Relaxed surfaces of Rb2Bi3 (Immm)

Miller indices refer to the conventional cell with roughly a = 11.0 Å, b = 7.6 Å, c = 4.8 Å. A slab's termination, or an adsorbate's site, needn't be the most stable one. Unless it was free, the lattice is the bulk crystal's, which may come from another functional.

A (231) slab (18 Bi and 12 Rb atoms), relaxed in r2SCAN+rVV10 with the first 12 atoms held:
30
Lattice="7.202 0 0 -1.5834 14.2499 0 0 0 27.3259" pbc="T T F"
Rb 3.891 10.488 11.382
Bi 0.287 11.715 11.947
Bi 3.554 6.832 12.535
Rb -0.051 8.058 13.099
Bi 5.424 4.296 13.24
Rb 3.696 0.535 13.381
Bi 0.092 1.761 13.945
Bi 1.775 11.128 14.533
Rb 5.373 12.354 15.098
Bi 3.645 8.593 15.238
Rb 1.918 4.831 15.379
Bi 5.515 6.058 15.944
Rb 1.539 6.992 8.363
Bi 5.482 12.467 8.467
Bi 5.509 4.714 8.597
Rb 1.874 13.724 8.909
Bi -0.122 10.177 9.377
Bi 4.952 7.311 9.888
Bi 5.126 2.541 10.541
Rb 1.555 3.744 11.01
Bi -1.564 14.127 11.068
Bi 1.52 1.204 16.491
Rb 5.088 2.416 17.099
Bi 2.198 12.501 17.251
Rb 0.23 9.093 17.359
Bi 3.88 10.15 18.035
Bi -0.292 5.504 18.556
Bi 1.302 3.018 18.833
Rb 3.361 6.505 19.129
Rb -1.345 13.21 19.184
